Relaxed structures: amorphous Ge31As27Se42

A learned potential made each cell by melting and quenching, and set its density. DFT then relaxed only the atoms.

A cell of the glass (As22Ge25Se34), relaxed in r2SCAN-D3:
81
Lattice="13.1434 0 0 0 13.1434 0 0 0 13.1434" pbc="T T T"
Se 11.294 4.701 0.193
Ge 0.303 3.689 0.279
As 8.223 12.044 0.329
Ge 2.987 12.34 0.279
Ge 7.349 2.547 0.398
Se 10.466 9.068 0.475
As 6.258 0.321 0.714
Ge 3.092 8.665 0.775
Se 0.547 11.753 0.815
Se 5.063 7.135 1.074
Se 3.433 1.345 1.612
As 3.355 5.454 1.942
Se 1.642 7.151 1.987
Se 3.683 10.56 1.99
Se 11.288 0.758 2.138
Se 8.203 3.717 2.283
As 8.95 8.583 2.365
Ge 8.628 11.051 2.544
Se 0.696 3.727 2.681
Ge 5.802 0.506 3.183
Ge 0.084 12.625 3.175
Ge 1.722 1.495 3.28
Ge 11.239 2.871 3.498
As 10.866 11.233 3.567
Ge 6.743 2.752 3.946
Se 6.967 11.652 4.064
Se 10.401 8.885 4.236
Se 3.7 5.731 4.392
Ge 4.235 8.387 4.552
Se 1.696 8.769 4.828
Se 7.528 6.465 5.129
Ge 5.862 4.763 5.191
Ge 4.567 0.43 5.421
Se 12.015 1.371 5.373
Se 2.909 2.112 5.354
As 10.262 12.778 5.505
As 11.88 5.705 5.608
As 3.977 11.178 5.614
Se 8.202 2.15 5.769
As 1.531 10.872 5.976
As 0.818 4.678 6.563
As 12.427 7.9 6.718
Ge 6.588 0.829 7.03
Se 11.287 11.172 7.034
Se 4.808 8.078 7.097
Ge 7.325 7.601 7.276
Se 5.087 4.312 7.361
Se 7.426 11.64 7.407
As 10.607 4.952 7.647
As 1.422 6.937 7.583
As 4.441 10.359 7.888
Se 0.66 0.675 8.045
As 2.001 9.952 8.269
As 12.755 4.134 8.705
As 11.02 7.168 8.716
Ge 11.767 12.705 8.737
Ge 6.8 5.489 8.784
Se 10.274 1.353 8.874
Se 6.635 2.014 9.174
Ge 1.645 12.062 9.438
As 0.043 6.41 9.625
Ge 7.747 11.54 9.789
Ge 1.551 2.276 9.96
Se 9.313 9.751 10.009
Se 5.034 6.766 10.149
Ge 8.347 0.771 10.254
Se 3.207 0.316 10.442
Se 12.674 11.435 10.534
Se 5.771 10.837 10.949
As 10.91 3.335 11.337
Se 2.359 8.758 11.717
As 12.896 1.846 11.887
Ge 6.005 6.019 12.1
Ge 8.629 8.842 12.116
Se 1.984 4.874 12.233
Ge 0.549 6.993 12.197
As 9.298 1.677 12.33
Se 8.336 6.434 12.291
Se 5.523 3.719 12.519
Ge 11.746 12.874 12.87
As 6.707 10.107 13.003

A cell of the glass (As22Ge25Se34), relaxed in r2SCAN-D3:
81
Lattice="13.1434 0 0 0 13.1434 0 0 0 13.1434" pbc="T T T"
Ge 9.914 1.301 0.198
Ge 5.972 8.965 0.562
As 8.634 8.905 0.67
Ge 5.278 3.863 0.813
As 8.683 5.261 0.832
Se 5.856 11.413 1.001
As 7.594 1.162 1.117
Se 4.34 1.703 1.098
Se 3.898 5.73 1.102
As 1.941 2.152 1.382
Ge 11.821 7.545 1.463
Ge 9.553 11.053 1.63
Se 11.247 2.662 1.67
As 12.897 9.757 1.828
Se 1.672 12.916 1.794
As 9.426 7.212 2.252
Se 0.471 6.282 2.445
As 6.908 4.729 2.484
As 7.523 12.217 2.515
Se 7.659 2.484 3.18
Ge 5.651 8.067 3.308
As 3.525 9.566 3.267
Ge 1.255 8.416 3.368
As 11.241 10.667 3.395
Se 1.739 2.68 3.733
Ge 10.061 2.653 3.793
Ge 12.112 13.139 3.795
Ge 2.215 0.371 4.081
Se 7.291 9.581 4.343
As 4.467 12.8 4.653
Se 10.249 4.788 4.846
Ge 4.562 3.664 4.983
Ge 10.731 8.753 5.095
As 10.16 0.743 5.32
Se 3.152 5.725 5.269
As 12.572 4.488 5.464
Ge 5.309 6.736 5.482
Se 0.22 8.875 5.484
As 3.611 10.632 5.497
Se 0.639 12.518 5.51
Se 6.624 4.849 5.984
Ge 5.934 10.102 6.233
Se 10.742 10.597 6.76
Ge 4.619 0.666 6.925
As 7.05 0.688 7.056
Se 3.621 2.756 7.176
As 10.104 2.295 7.314
As 12.493 2.8 7.405
Ge 12.514 6.043 7.427
Ge 1.347 7.589 7.388
Se 5.64 8.109 7.471
As 7.489 11.493 7.644
Se 10.271 6.924 7.713
Ge 1.177 0.975 8.115
Ge 10.959 9.05 8.503
Se 3.886 12.244 8.69
Ge 1.235 10.906 9.102
Se 12.439 12.658 9.112
As 7.326 1.795 9.245
Se 12.658 4.389 9.175
As 9.617 0.88 9.4
Se 0.024 8.663 9.362
Ge 6.061 11.566 9.606
Se 3.876 6.401 10.294
Se 9.771 9.986 10.311
Ge 3.368 8.823 10.362
Se 1.772 2 10.457
Se 8.436 6.463 10.54
Se 5.838 9.503 10.739
Se 6.693 0.248 11.017
Ge 3.355 0.194 11.137
Se 10.345 2.413 11.205
Ge 0.007 0.351 11.387
Se 1.647 11.473 11.539
Ge 9.725 8.083 11.712
Se 6.332 3.896 11.828
As 2.492 6.135 12.229
Se 11.788 7.062 12.26
As 6.928 6.154 12.376
Se 2.445 8.467 12.704
Se 10.688 12.215 13.027

A cell of the glass (As22Ge25Se34), relaxed in r2SCAN-D3:
81
Lattice="13.1434 0 0 0 13.1434 0 0 0 13.1434" pbc="T T T"
Se 7.344 8.302 0.07
Se 0.037 11.716 0.207
Ge 9.605 8.224 0.773
Ge 9.381 12.313 0.82
Se 0.017 7.944 0.878
Ge 10.81 1.409 1.094
As 11.095 4.944 1.127
Se 7.084 11.909 1.127
As 2.551 5.343 1.179
As 5.747 2.993 1.627
As 9.346 3.299 1.605
Ge 12.615 10.077 1.785
Se 10.168 10.266 2.145
Se 12.963 1.78 2.404
As 3.402 3.346 2.451
Se 9.995 6.595 2.49
Se 4.725 8.287 2.562
Ge 13.039 4.321 2.726
As 6.343 5.13 2.804
As 2.857 6.859 3.164
Ge 6.172 1.471 3.543
Se 4.648 12.777 3.606
Se 0.827 10.408 3.665
Se 8.415 0.615 3.766
Ge 9.235 2.847 4.009
As 4.214 5.006 4.16
Se 7.774 8.134 4.744
As 5.542 9.006 4.692
Ge 12.578 1.147 4.751
As 7.524 4.405 4.888
Se 12.266 4.569 5.08
Ge 12.76 11.84 5.157
As 5.784 2.853 5.518
As 10.954 2.702 5.743
As 1.617 1.394 5.929
Se 10.71 10.968 5.923
As 11.291 8.605 6.042
As 4.784 12.851 5.99
Se 3.189 11.006 6.117
As 7.008 11.649 6.23
Se 4.338 7.536 6.362
Se 0.473 8.558 6.804
As 1.238 12.335 7.002
Ge 7.708 8.024 7.18
Se 8.12 0.175 7.585
Ge 6.565 2.023 7.722
Se 3.083 4.09 7.83
Ge 6.164 6.035 7.784
As 0.985 2.972 7.853
Ge 4.336 9.441 7.861
As 10.032 8.45 8.168
As 6.691 10.13 8.157
Se 8.111 3.745 8.588
Ge 4.123 1.933 8.669
Se 10.773 6.215 8.747
Ge 0.503 8.997 9.125
Se 1.272 1.296 9.585
Se 12.664 11.129 9.584
As 2.892 8.929 9.833
Se 4.621 12.286 9.943
Se 5.783 7.173 9.973
Ge 12.405 7.115 10.193
Ge 10.214 0.869 10.431
Se 4.893 3.033 10.826
Ge 7.332 3.371 10.802
Se 0.854 5.534 10.795
Ge 8.056 7.199 10.946
As 2.961 11.122 11.192
Se 9.717 11.675 11.579
Se 8.1 1.311 11.675
Ge 11.853 10.592 11.726
Ge 1.501 2.476 11.777
Ge 2.248 7.335 11.806
Ge 4.985 0.724 12.029
Se 11.806 1.909 12.137
Ge 6.542 10.668 12.141
Se 7.92 5.078 12.263
Ge 11.495 8.182 12.277
Se 4.145 6.105 12.671
Se 2.672 0.729 12.949
Se 4.238 10.33 13.075

A cell of the glass (As22Ge25Se34), relaxed in r2SCAN-D3:
81
Lattice="13.1434 0 0 0 13.1434 0 0 0 13.1434" pbc="T T T"
Se 4.111 2.493 0.291
Se 3.767 8.406 0.425
Ge 9.835 0.904 0.691
As 0.133 8.292 0.895
As 10.833 8.769 0.871
Ge 5.744 0.99 1.015
As 10.391 5.382 1.013
Se 12.975 11.739 0.955
Se 5.218 11.78 1.007
As 1.416 0.435 1.079
Ge 12.784 5.888 1.198
Ge 9.633 11.563 1.522
Se 0.285 2.221 2.206
As 7.714 7.779 2.388
Se 9.686 2.4 2.547
As 10.089 7.23 2.671
Ge 7.006 5.295 2.82
Ge 3.945 8.217 2.84
As 11.652 12.208 2.874
Se 2.622 13.009 3.06
Se 5.992 1.781 3.241
Se 4.487 5.899 3.235
Se 0.517 5.452 3.422
Ge 2.329 2.236 3.559
Se 8.234 11.857 3.726
Se 1.879 8.826 3.825
Ge 8.2 1.126 3.884
Se 11.808 10.011 3.907
Se 5.42 9.628 3.961
Se 7.943 5.405 5.242
Ge 3.583 10.966 5.239
Ge 12.392 6.311 5.284
Ge 5.012 6.51 5.69
Se 8.379 8.59 5.739
Se 11.367 4.249 5.848
Ge 2.737 7.8 5.899
Se 8.684 1.537 6.134
Ge 8.945 11.027 6.054
Ge 10.77 8.113 6.182
As 11.479 10.521 6.222
Se 5.504 12.584 6.222
Se 3.725 4.419 6.298
Ge 7.548 3.6 6.726
Se 2.188 0.967 6.775
Se 0.761 6.922 7.002
Se 3.281 9.646 7.32
Ge 5.175 3.063 7.443
Ge 6.88 11.225 7.756
Ge 4.313 0.64 8.063
Ge 10.806 4.797 8.079
Ge 8.22 8.652 8.427
As 11.874 1.586 8.456
Se 10.675 7.212 8.475
Se 6.64 6.823 8.569
Ge 0.906 0.477 8.66
Se 8.751 3.882 8.801
Se 7.444 0.046 9.133
As 12.665 3.741 9.337
As 0.684 11.219 9.283
Se 4.324 3.921 9.959
As 5.147 7.814 10.16
Se 11.625 11.442 10.237
Se 4.134 11.156 10.295
As 10.759 0.562 10.366
Se 1.892 1.126 10.845
Ge 4.47 1.652 11.061
As 1.575 6.255 11.22
As 2.074 11.813 11.331
As 7.928 12.326 11.313
As 6.987 8.927 11.368
Ge 5.023 5.704 11.481
As 11.579 3.885 11.577
Se 0.39 8.283 11.642
Ge 5.867 11.084 11.98
As 11.833 1.557 12.354
As 10.123 7.06 12.368
Se 7.611 1.335 12.484
Se 7.059 5.107 12.511
As 0.652 4.432 12.615
As 3.216 6.089 13.14
Ge 7.781 7.334 13.106

A cell of the glass (As22Ge25Se34), relaxed in r2SCAN-D3:
81
Lattice="13.1434 0 0 0 13.1434 0 0 0 13.1434" pbc="T T T"
Se 8.129 0.617 0.167
Ge 3.663 1.557 0.274
Ge 5.6 4.73 0.267
As 3.248 4 0.64
Ge 0.369 2.338 0.941
Se 11.697 0.564 1.082
Se 10.751 6.263 1.174
Ge 8.419 6.974 1.333
Se 12.832 10.396 1.54
As 4.022 11.007 1.641
As 2.068 7.259 1.693
Se 7.366 4.752 1.856
As 4.414 0.266 2.282
Ge 9.547 1.365 2.26
As 0.604 5.651 2.832
Ge 12.93 12.473 2.75
Se 5.892 10.121 2.901
Ge 0.905 8.982 2.985
Se 5.064 6.408 3.437
Se 8.754 8.272 3.359
Se 9.18 12.361 3.448
Ge 2.202 0.12 3.453
Ge 10.661 6.875 3.471
As 2.556 10.766 3.721
As 4.202 4.167 3.882
Se 6.821 2.146 4.362
Se 9.873 4.775 4.381
As 12.879 7.347 4.491
Se 1.908 4.544 4.574
Ge 11.248 12.216 4.571
Ge 4.433 9.581 4.75
As 3.441 7.345 4.902
As 6.084 0.054 5.362
Se 11.212 10.04 5.497
As 2.107 1.14 5.705
Ge 8.261 5.281 6.072
Se 11.521 0.717 6.285
As 6.864 7.394 6.271
As 1.421 11.973 6.341
As 4.534 4.133 6.366
As 6.858 3.286 6.461
As 4.33 0.985 6.895
As 4.623 6.576 6.946
Se 4.851 10.054 7.035
Se 7.886 12.856 6.957
Ge 3.497 11.926 7.592
Ge 11.999 10.393 7.743
Se 0.976 9.151 7.838
Se 9.712 5.159 7.944
As 12.825 12.722 7.947
Se 0.782 3.044 8.229
Ge 1.515 5.255 8.649
Se 7.195 7.952 8.622
Se 10.244 9.432 8.883
As 6.993 0.442 9.058
Ge 8.047 5.91 9.395
Se 6.107 4.436 9.513
As 9.048 1.768 9.706
Se 12.68 6.209 9.744
Se 3.257 11.669 9.931
Ge 1.547 9.99 9.997
Se 7.176 11.556 10.322
Se 10.601 0.124 10.377
Ge 1.517 2.411 10.495
Ge 4.105 6.622 10.496
Se 12.892 11.019 11.033
Ge 11.364 8.998 11.092
Se 4.902 1.436 11.36
As 2.717 4.644 11.371
Se 8.999 6.095 11.488
Ge 6.384 3.283 11.598
Se 2.417 8.449 11.607
Ge 9.039 12.031 11.672
Ge 0.452 5.557 11.825
Se 12.57 3.312 11.929
As 8.715 2.609 12.022
Ge 7.621 8.044 12.283
Se 5.253 6.973 12.74
Se 9.839 10.199 12.831
Se 1.613 0.498 12.913
Ge 0.354 7.808 13.003

A cell of the glass (As22Ge25Se34), relaxed in r2SCAN-D3:
81
Lattice="13.1434 0 0 0 13.1434 0 0 0 13.1434" pbc="T T T"
Ge 5.392 4.304 0.088
Se 12.909 7.909 0.103
Se 0.74 1.653 0.429
Se 8.011 1.771 0.39
Se 9.331 9.662 0.557
Ge 10.202 0.798 0.688
Se 2.955 9.919 0.913
As 6.039 7.591 0.99
As 7.733 5.698 1.073
As 11.838 2.54 1.38
Se 6.118 11.585 1.375
Se 10.075 6.21 1.756
Ge 0.921 9.181 1.763
Ge 7.284 9.57 1.812
Se 12.687 11.17 1.822
As 2.014 5.182 1.914
As 4.288 1.656 2.085
Ge 2.091 2.741 2.078
Ge 10.45 10.56 2.422
Ge 3.987 11.419 2.634
As 5.466 3.73 2.782
Se 9.582 12.758 2.768
Ge 5.217 7.331 3.33
Ge 12.36 1.4 3.519
As 9.263 3.115 3.582
Ge 3.797 5.315 3.627
Ge 0.739 12.543 3.702
Se 0.838 8.21 3.935
As 9.772 5.632 4.077
Se 1.14 2.639 4.267
Se 4.494 9.483 4.293
Ge 7.736 9.51 4.343
Se 10.238 9.308 4.422
Ge 6.995 2.828 4.487
Se 12.104 5.338 4.621
As 6.248 0.486 4.698
Se 7.098 7.202 4.802
As 10.597 1.849 5.217
Ge 2.08 9.838 5.236
Se 4.074 1.159 5.459
Se 2.96 5.145 5.863
Ge 10.656 12.164 5.936
Se 13.056 12.055 5.959
Ge 11.383 3.859 6.331
Se 6.528 4.051 6.452
As 7.765 0.101 6.604
Ge 4.275 3.29 6.616
As 7.426 10.799 6.957
Se 9.552 4.906 7.463
As 5.118 11.011 7.589
As 2.385 8.238 8.141
Se 12.696 3.288 8.214
As 6.538 1.289 8.387
Se 6.376 7.256 8.467
Se 10.929 11.871 8.549
Ge 4.7 8.92 8.801
As 2.35 0.914 8.852
Se 3.638 2.921 8.915
Se 2.652 5.974 9.064
Ge 8.77 10.893 9.123
Ge 11.065 4.723 9.292
Se 12.204 6.784 9.425
Ge 5.64 12.442 9.507
Se 9.771 8.824 9.636
As 8.573 1.096 9.727
Se 1.114 9.404 9.766
Ge 11.126 0.82 10.014
Ge 7.722 7.869 10.344
Se 3.453 12.849 10.489
As 0.873 5.794 10.647
Se 6.606 4.297 10.775
As 7.623 11.985 11.011
Se 4.469 9.341 11.116
Ge 8.387 2.771 11.391
As 10.31 4.323 11.619
Ge 8.286 5.85 11.728
As 1.642 7.881 11.726
As 6.722 9.598 11.725
Se 10.843 12.494 12.048
Se 4.55 2.036 12.831
Se 3.266 5.674 13.089
